Relaxed structures from a DFT study of Sb on Ge's site at the 90° Shockley partial in Ge (Fd-3m)

They can include metastable forms and reference structures, such as a clean host or a free molecule. Learned potentials proposed many of the starting structures, and made any amorphous part.

The defect in the dipole's cell (Ge575Sb, charge +1), relaxed in r2SCAN:
576
Lattice="19.6782 -19.7375 0.0104 21.9969 19.7375 -0.0297 0 0 16.0607" pbc="T T T"
Ge 20.504 -16.856 0.015
Ge 22.785 -16.019 0.014
Ge 15.736 -13.562 0.013
Ge 22.693 -13.562 0.01
Ge 18.054 -12.736 0.014
Ge 24.972 -12.698 0.007
Ge 11.008 -10.294 0.016
Ge 18.02 -10.269 0.01
Ge 24.944 -10.255 0.004
Ge 20.342 -9.451 0.008
Ge 20.37 -6.989 0.008
Ge 27.263 -7.003 0.003
Ge 15.731 -6.159 0.002
Ge 22.694 -6.164 0.006
Ge 29.568 -6.201 0.026
Ge 8.613 -6.144 0.009
Ge 36.338 -3.798 -0.009
Ge 15.832 -3.69 0.002
Ge 22.788 -3.703 0.008
Ge 3.83 -2.877 0.021
Ge 18.203 -2.878 0.001
Ge 25.116 -2.871 0.007
Ge 18.519 -0.426 0.009
Ge 1.129 0.415 0.032
Ge 20.852 0.42 -0.011
Ge 35.529 2.824 0.006
Ge 7.672 2.915 -0.005
Ge 21.151 2.872 0
Ge 14.358 3.017 0.016
Ge 30.622 3.593 0.043
Ge 23.497 3.705 0
Ge 37.831 3.709 -0.004
Ge 16.66 3.764 0.003
Ge 30.651 6.095 0.015
Ge 16.722 6.2 0.006
Ge 23.609 6.167 -0.002
Ge 33 6.939 -0.01
Ge 19.027 7.006 -0.002
Ge 25.95 6.978 0.001
Ge 12.166 9.442 -0.004
Ge 25.982 9.447 -0.003
Ge 19.049 9.454 0.001
Ge 14.461 10.251 0.023
Ge 21.352 10.282 -0.007
Ge 28.316 10.262 0.009
Ge 21.317 12.739 -0.009
Ge 28.29 12.74 -0.005
Ge 16.726 13.505 -0.014
Ge 23.621 13.565 -0.011
Ge 23.525 16.025 -0.013
Ge 18.906 16.836 -0.012
Ge 29.628 -3.756 0.065
Ge 3.495 -0.414 0.082
Ge 7.949 0.448 0.072
Ge 14.439 12.684 0.062
Ge 31.931 -2.973 0.161
Ge 13.924 0.64 0.274
Ge 32.49 -0.632 0.69
Ge 11.604 0.646 1.304
Ge 34.8 -0.628 1.727
Ge 11.043 2.998 1.841
Ge 12.198 -6.082 1.943
Ge 12.232 -3.578 1.874
Ge 24.335 0.412 1.94
Ge 8.715 7.062 1.937
Ge 17.048 -16.852 2.023
Ge 19.342 -16.014 2.024
Ge 19.235 -13.557 2.018
Ge 26.123 -13.529 1.999
Ge 14.506 -12.793 2.019
Ge 21.537 -12.732 2.015
Ge 14.501 -10.297 2.011
Ge 21.501 -10.275 2.011
Ge 28.377 -10.254 1.984
Ge 16.84 -9.463 2.02
Ge 30.69 -9.501 2.003
Ge 9.839 -9.435 2.026
Ge 23.804 -9.441 2.013
Ge 30.687 -7.081 2.013
Ge 16.873 -6.984 2.022
Ge 23.829 -6.99 2.011
Ge 9.844 -6.926 2.012
Ge 19.217 -6.17 2.017
Ge 26.138 -6.169 2.007
Ge 5.035 -3.688 2.034
Ge 19.32 -3.703 2.021
Ge 26.232 -3.716 2.006
Ge 35.228 -3.017 2.012
Ge 21.666 -2.872 2.012
Ge 7.356 -2.827 2.043
Ge 14.676 -2.817 1.986
Ge 21.962 -0.418 1.99
Ge 28.809 -0.442 1.965
Ge 17.49 0.424 2.038
Ge 39.372 0.422 1.988
Ge 4.263 2.885 2.015
Ge 17.718 2.881 2.014
Ge 24.656 2.865 1.994
Ge 34.176 3.535 2.001
Ge 20.039 3.707 2.01
Ge 27.049 3.655 1.992
Ge 6.508 3.766 1.98
Ge 13.273 3.892 1.999
Ge 27.128 6.135 1.997
Ge 34.161 6.056 1.993
Ge 20.146 6.163 2.006
Ge 13.302 6.296 2.013
Ge 29.491 6.926 2.039
Ge 15.61 7.032 2.014
Ge 22.465 6.996 2.004
Ge 29.508 9.43 2.015
Ge 15.614 9.46 2.026
Ge 22.5 9.458 2.004
Ge 17.906 10.279 2.009
Ge 24.821 10.282 2.001
Ge 17.869 12.722 2.009
Ge 24.796 12.748 2
Ge 20.156 13.555 2.001
Ge 27.116 13.581 2.003
Ge 20.059 16.005 1.994
Ge 22.335 16.848 1.994
Ge 22.019 19.31 2.003
Ge 32.972 -6.281 2.103
Ge 28.542 -2.904 2.056
Ge 15.177 -0.387 2.084
Ge 4.669 0.434 2.088
Ge 31.715 2.769 2.116
Ge 32.963 -3.858 2.166
Ge 7.083 -0.356 2.196
Ge 31.102 0.362 2.419
Ge 11.74 -0.359 3.608
Ge 35.765 0.356 3.829
Ge 11.13 -2.766 3.91
Ge 38.179 -0.438 3.936
Ge 27.659 0.39 3.939
Ge 9.887 3.851 3.861
Ge 9.873 6.273 3.921
Ge 20.514 -16.85 4.031
Ge 22.792 -16.01 4.032
Ge 15.728 -13.582 4.021
Ge 22.69 -13.56 4.023
Ge 18.048 -12.75 4.023
Ge 24.977 -12.731 4.016
Ge 11.007 -10.301 4.028
Ge 18.02 -10.284 4.021
Ge 24.937 -10.287 4.015
Ge 20.342 -9.461 4.019
Ge 27.229 -9.47 3.997
Ge 13.335 -9.428 4.009
Ge 20.372 -7 4.018
Ge 27.232 -7.043 4.008
Ge 13.35 -6.923 3.985
Ge 29.541 -6.309 4.012
Ge 22.691 -6.167 4.016
Ge 8.683 -6.055 4.031
Ge 15.712 -6.131 4.027
Ge 29.575 -3.904 4.023
Ge 36.34 -3.772 4.044
Ge 22.795 -3.71 4.012
Ge 15.784 -3.649 4.034
Ge 8.67 -3.534 4.023
Ge 3.802 -2.887 4.031
Ge 18.176 -2.863 4.028
Ge 25.116 -2.882 4.006
Ge 3.476 -0.423 4.037
Ge 25.347 -0.425 3.984
Ge 1.15 0.425 4.011
Ge 20.869 0.419 4.032
Ge 28.163 2.821 4.035
Ge 35.49 2.827 3.981
Ge 14.295 2.903 3.981
Ge 21.163 2.873 4.013
Ge 7.621 3.015 4.014
Ge 16.606 3.71 4.018
Ge 23.511 3.703 4.002
Ge 37.812 3.687 3.99
Ge 16.7 6.163 4.02
Ge 23.621 6.17 4.005
Ge 32.999 6.927 4.011
Ge 19.009 6.983 4.012
Ge 25.964 6.987 4.001
Ge 12.16 7.067 4.014
Ge 19.039 9.434 4.011
Ge 12.155 9.486 4.021
Ge 26.001 9.465 4.003
Ge 14.467 10.242 4.041
Ge 21.341 10.27 4.012
Ge 28.341 10.297 4.013
Ge 21.308 12.727 4.009
Ge 28.338 12.793 4.005
Ge 16.722 13.523 4.025
Ge 23.61 13.554 4.005
Ge 23.507 16.011 4
Ge 18.906 16.849 3.999
Ge 18.497 -0.41 4.085
Ge 14.035 0.443 4.063
Ge 30.608 3.58 4.149
Ge 30.645 6.085 4.081
Ge 14.453 12.664 4.075
Ge 31.801 -3 4.182
Ge 8.049 0.626 4.3
Ge 31.24 -0.648 4.719
Ge 10.358 0.637 5.341
Ge 28.919 -0.639 5.744
Ge 39.352 0.412 5.942
Ge 10.921 2.978 5.87
Ge 17.019 -16.863 6.033
Ge 19.322 -16.028 6.037
Ge 19.223 -13.568 6.035
Ge 26.122 -13.513 6.038
Ge 14.554 -12.74 6.028
Ge 21.528 -12.744 6.032
Ge 14.526 -10.262 6.014
Ge 21.489 -10.287 6.03
Ge 28.384 -10.264 5.998
Ge 23.793 -9.461 6.021
Ge 30.684 -9.467 6.035
Ge 9.838 -9.442 6.037
Ge 16.859 -9.447 6.025
Ge 16.888 -6.978 6.022
Ge 23.811 -7.013 6.023
Ge 30.683 -7.046 6.04
Ge 9.844 -6.937 6.034
Ge 19.229 -6.167 6.024
Ge 26.115 -6.207 6.012
Ge 12.192 -6.091 6.01
Ge 26.176 -3.771 6.016
Ge 5.017 -3.71 6.028
Ge 19.334 -3.706 6.021
Ge 12.22 -3.588 5.985
Ge 28.477 -3.017 5.987
Ge 21.678 -2.872 6.017
Ge 35.176 -2.918 6.028
Ge 7.318 -2.823 6.02
Ge 34.898 -0.45 5.952
Ge 21.98 -0.42 6.032
Ge 24.312 0.428 6.01
Ge 4.269 2.898 6.028
Ge 17.705 2.873 6.028
Ge 24.632 2.881 6.02
Ge 13.232 3.737 5.997
Ge 20.036 3.699 6.019
Ge 27.002 3.698 6.015
Ge 34.318 3.668 6.025
Ge 6.519 3.79 6.042
Ge 34.232 6.144 6.014
Ge 13.269 6.181 6.003
Ge 20.143 6.16 6.019
Ge 27.109 6.165 6.019
Ge 8.731 7.041 5.955
Ge 15.575 6.986 6.028
Ge 22.467 6.985 6.015
Ge 15.597 9.427 6.043
Ge 22.5 9.447 6.016
Ge 29.498 9.455 6.029
Ge 17.898 10.245 6.019
Ge 24.821 10.268 6.014
Ge 17.873 12.687 6.015
Ge 24.79 12.734 6.01
Ge 20.151 13.556 6.014
Ge 27.108 13.562 6.011
Ge 20.065 16.013 6.008
Ge 22.344 16.852 6.008
Ge 22.04 19.319 5.982
Ge 32.979 -6.267 6.087
Ge 32.96 -3.845 6.137
Ge 14.631 -2.816 6.068
Ge 6.803 -0.386 6.129
Ge 4.5 0.431 6.068
Ge 17.319 0.429 6.095
Ge 31.993 2.806 6.137
Ge 29.464 6.967 6.052
Ge 14.893 -0.348 6.203
Ge 32.62 0.394 6.428
Ge 10.228 -0.391 7.62
Ge 27.934 0.367 7.83
Ge 10.851 -2.803 7.916
Ge 36.044 0.385 7.925
Ge 9.889 3.837 7.911
Ge 20.504 -16.856 8.046
Ge 22.785 -16.019 8.044
Ge 15.736 -13.563 8.042
Ge 22.693 -13.562 8.039
Ge 18.054 -12.736 8.044
Ge 24.972 -12.698 8.036
Ge 11.008 -10.294 8.046
Ge 18.019 -10.27 8.04
Ge 24.944 -10.256 8.032
Ge 13.345 -9.454 8.024
Ge 20.341 -9.452 8.037
Ge 27.246 -9.443 8.005
Ge 13.377 -6.965 8.001
Ge 20.369 -6.989 8.037
Ge 27.263 -7.003 8.016
Ge 15.731 -6.159 8.032
Ge 22.693 -6.165 8.03
Ge 29.567 -6.201 8.039
Ge 8.613 -6.144 8.039
Ge 29.625 -3.755 8.012
Ge 36.337 -3.798 8.003
Ge 8.528 -3.668 8.028
Ge 15.832 -3.69 8.033
Ge 22.787 -3.703 8.028
Ge 18.203 -2.878 8.031
Ge 25.113 -2.871 8.008
Ge 18.519 -0.426 8.039
Ge 25.512 -0.427 7.955
Ge 38.347 -0.435 7.986
Ge 20.853 0.42 8.018
Ge 28.206 2.831 7.979
Ge 35.528 2.823 8.033
Ge 7.672 2.915 8.025
Ge 21.151 2.872 8.031
Ge 14.358 3.017 8.046
Ge 23.497 3.706 8.029
Ge 37.83 3.709 8.026
Ge 16.66 3.764 8.033
Ge 30.651 6.095 8.043
Ge 16.722 6.2 8.035
Ge 23.609 6.167 8.029
Ge 9.865 6.258 7.963
Ge 33 6.938 8.019
Ge 12.166 7.024 8.005
Ge 19.027 7.006 8.028
Ge 25.95 6.978 8.031
Ge 12.166 9.442 8.005
Ge 25.983 9.447 8.028
Ge 19.049 9.454 8.031
Ge 21.352 10.282 8.023
Ge 28.316 10.262 8.04
Ge 21.317 12.739 8.021
Ge 28.29 12.74 8.026
Ge 16.726 13.505 8.014
Ge 23.621 13.565 8.019
Ge 23.525 16.025 8.017
Ge 18.905 16.836 8.013
Ge 3.831 -2.877 8.051
Ge 3.495 -0.414 8.112
Ge 1.129 0.415 8.062
Ge 7.949 0.448 8.102
Ge 30.622 3.592 8.065
Ge 14.461 10.249 8.051
Ge 14.439 12.683 8.081
Ge 31.926 -2.973 8.174
Ge 13.924 0.64 8.305
Ge 32.491 -0.634 8.707
Ge 11.604 0.647 9.334
Ge 34.799 -0.629 9.754
Ge 12.233 -3.577 9.905
Ge 28.467 -2.836 9.929
Ge 11.043 2.999 9.871
Ge 19.234 -13.558 10.048
Ge 26.122 -13.532 10.028
Ge 14.507 -12.793 10.049
Ge 21.536 -12.734 10.045
Ge 14.502 -10.296 10.041
Ge 21.499 -10.276 10.041
Ge 28.375 -10.258 10.008
Ge 16.84 -9.463 10.05
Ge 30.696 -9.525 10.022
Ge 23.803 -9.444 10.041
Ge 30.705 -7.108 10.003
Ge 23.824 -6.992 10.039
Ge 9.844 -6.926 10.043
Ge 19.218 -6.17 10.047
Ge 26.137 -6.178 10.022
Ge 12.198 -6.082 9.973
Ge 26.189 -3.722 10.023
Ge 35.246 -3.016 10.031
Ge 21.67 -2.873 10.037
Ge 14.677 -2.817 10.017
Ge 21.963 -0.418 10.02
Ge 28.801 -0.387 9.979
Ge 24.334 0.413 9.964
Ge 39.37 0.421 10.017
Ge 4.263 2.884 10.045
Ge 17.718 2.881 10.045
Ge 24.656 2.866 10.023
Ge 34.178 3.536 10.03
Ge 20.039 3.707 10.04
Ge 27.05 3.652 10.017
Ge 6.508 3.764 10.01
Ge 13.272 3.894 10.027
Ge 27.128 6.134 10.026
Ge 34.161 6.058 10.023
Ge 20.146 6.163 10.037
Ge 13.3 6.298 10.04
Ge 15.609 7.031 10.044
Ge 22.465 6.996 10.035
Ge 8.715 7.058 9.966
Ge 29.508 9.429 10.045
Ge 22.5 9.458 10.034
Ge 17.906 10.279 10.038
Ge 24.821 10.281 10.032
Ge 17.87 12.722 10.036
Ge 24.796 12.748 10.031
Ge 20.156 13.555 10.03
Ge 27.116 13.581 10.033
Ge 20.056 16.005 10.022
Ge 22.333 16.847 10.023
Ge 22.018 19.309 10.033
Ge 17.048 -16.853 10.053
Ge 19.341 -16.015 10.055
Ge 9.839 -9.435 10.056
Ge 16.873 -6.984 10.052
Ge 32.983 -6.291 10.135
Ge 5.034 -3.688 10.065
Ge 19.322 -3.703 10.051
Ge 7.356 -2.827 10.073
Ge 15.177 -0.386 10.115
Ge 4.669 0.433 10.118
Ge 17.49 0.424 10.068
Ge 31.715 2.779 10.143
Ge 29.491 6.924 10.068
Ge 15.615 9.458 10.054
Ge 32.987 -3.868 10.158
Ge 7.084 -0.357 10.227
Ge 31.109 0.371 10.435
Ge 11.74 -0.358 11.638
Ge 11.13 -2.766 11.94
Ge 35.765 0.356 11.859
Ge 9.886 3.85 11.892
Ge 24.973 -12.74 12.047
Ge 24.926 -10.299 12.045
Ge 20.342 -9.462 12.049
Ge 27.22 -9.494 12.027
Ge 13.335 -9.428 12.039
Ge 27.192 -7.068 12.039
Ge 20.372 -7 12.049
Ge 13.35 -6.923 12.016
Ge 29.544 -6.494 12.045
Ge 22.692 -6.168 12.046
Sb 29.568 -3.91 12.044
Ge 22.791 -3.71 12.042
Ge 25.111 -2.873 12.037
Ge 25.34 -0.418 12.015
Ge 38.179 -0.438 11.966
Ge 1.149 0.424 12.041
Ge 27.652 0.398 11.972
Ge 35.489 2.827 12.011
Ge 14.294 2.906 12.011
Ge 21.164 2.873 12.044
Ge 7.62 3.014 12.044
Ge 16.605 3.71 12.048
Ge 23.512 3.702 12.032
Ge 37.812 3.686 12.02
Ge 23.621 6.169 12.036
Ge 9.872 6.272 11.951
Ge 33 6.927 12.042
Ge 19.008 6.983 12.043
Ge 25.966 6.983 12.031
Ge 12.161 7.063 12.045
Ge 19.038 9.434 12.041
Ge 26.002 9.463 12.034
Ge 21.34 10.27 12.042
Ge 28.341 10.296 12.043
Ge 21.308 12.727 12.039
Ge 28.338 12.793 12.035
Ge 23.61 13.554 12.036
Ge 23.505 16.01 12.03
Ge 18.908 16.848 12.029
Ge 20.512 -16.852 12.062
Ge 22.79 -16.014 12.062
Ge 15.728 -13.582 12.051
Ge 22.686 -13.565 12.053
Ge 18.049 -12.751 12.054
Ge 11.007 -10.301 12.058
Ge 18.02 -10.284 12.051
Ge 8.683 -6.055 12.061
Ge 15.713 -6.131 12.057
Ge 36.342 -3.774 12.075
Ge 15.786 -3.649 12.064
Ge 8.67 -3.534 12.054
Ge 3.801 -2.888 12.061
Ge 18.18 -2.863 12.059
Ge 3.476 -0.424 12.067
Ge 18.498 -0.41 12.116
Ge 14.034 0.444 12.093
Ge 20.87 0.419 12.063
Ge 28.164 2.828 12.067
Ge 30.645 6.087 12.112
Ge 16.699 6.164 12.05
Ge 12.157 9.481 12.051
Ge 14.47 10.236 12.071
Ge 14.461 12.657 12.107
Ge 16.728 13.522 12.055
Ge 31.954 -2.922 12.214
Ge 30.61 3.582 12.181
Ge 8.049 0.626 12.33
Ge 31.246 -0.608 12.753
Ge 10.359 0.637 13.372
Ge 28.922 -0.601 13.789
Ge 10.921 2.978 13.901
Ge 14.527 -10.261 14.045
Ge 28.382 -10.267 14.034
Ge 12.192 -6.091 14.04
Ge 12.22 -3.588 14.015
Ge 7.318 -2.823 14.05
Ge 34.902 -0.448 13.985
Ge 24.313 0.429 14.047
Ge 39.352 0.411 13.973
Ge 13.232 3.738 14.028
Ge 20.036 3.699 14.049
Ge 34.233 6.147 14.045
Ge 13.269 6.183 14.037
Ge 20.143 6.16 14.05
Ge 8.731 7.038 13.987
Ge 22.467 6.985 14.045
Ge 22.499 9.447 14.046
Ge 24.821 10.267 14.044
Ge 17.874 12.687 14.048
Ge 24.79 12.734 14.04
Ge 20.152 13.556 14.045
Ge 27.108 13.561 14.041
Ge 20.062 16.013 14.041
Ge 22.343 16.852 14.039
Ge 22.039 19.318 14.012
Ge 17.018 -16.863 14.063
Ge 19.321 -16.028 14.067
Ge 19.222 -13.568 14.065
Ge 26.121 -13.516 14.07
Ge 14.555 -12.739 14.059
Ge 21.527 -12.745 14.063
Ge 21.488 -10.288 14.061
Ge 23.792 -9.463 14.054
Ge 30.69 -9.492 14.077
Ge 9.838 -9.442 14.068
Ge 16.86 -9.447 14.056
Ge 30.701 -7.073 14.111
Ge 16.889 -6.978 14.053
Ge 23.807 -7.014 14.056
Ge 9.844 -6.937 14.065
Ge 32.991 -6.274 14.116
Ge 19.23 -6.167 14.055
Ge 26.116 -6.213 14.058
Ge 26.14 -3.775 14.057
Ge 5.016 -3.71 14.058
Ge 19.337 -3.706 14.053
Ge 21.683 -2.872 14.053
Ge 35.195 -2.917 14.069
Ge 14.631 -2.815 14.097
Ge 21.98 -0.42 14.064
Ge 4.5 0.431 14.098
Ge 17.319 0.429 14.125
Ge 4.269 2.897 14.059
Ge 17.704 2.873 14.058
Ge 24.633 2.881 14.052
Ge 27.004 3.694 14.053
Ge 34.32 3.671 14.057
Ge 6.519 3.788 14.073
Ge 27.11 6.162 14.052
Ge 15.574 6.986 14.059
Ge 29.465 6.967 14.084
Ge 15.597 9.425 14.077
Ge 29.498 9.455 14.06
Ge 17.898 10.245 14.05
Ge 32.984 -3.852 14.201
Ge 28.416 -2.949 14.167
Ge 6.803 -0.386 14.159
Ge 14.893 -0.348 14.233
Ge 31.994 2.815 14.172
Ge 32.63 0.406 14.477
Ge 10.228 -0.391 15.65
Ge 10.851 -2.803 15.946
Ge 27.937 0.365 15.898
Ge 9.889 3.837 15.942
Ge 27.246 -9.442 16.041
Ge 13.377 -6.965 16.031
Ge 25.513 -0.427 15.99
Ge 38.349 -0.435 16.018
Ge 36.046 0.386 15.959
Ge 28.208 2.83 16.021
Ge 9.865 6.258 15.997
Ge 12.166 7.024 16.042
Ge 13.345 -9.453 16.055
Ge 8.528 -3.668 16.059
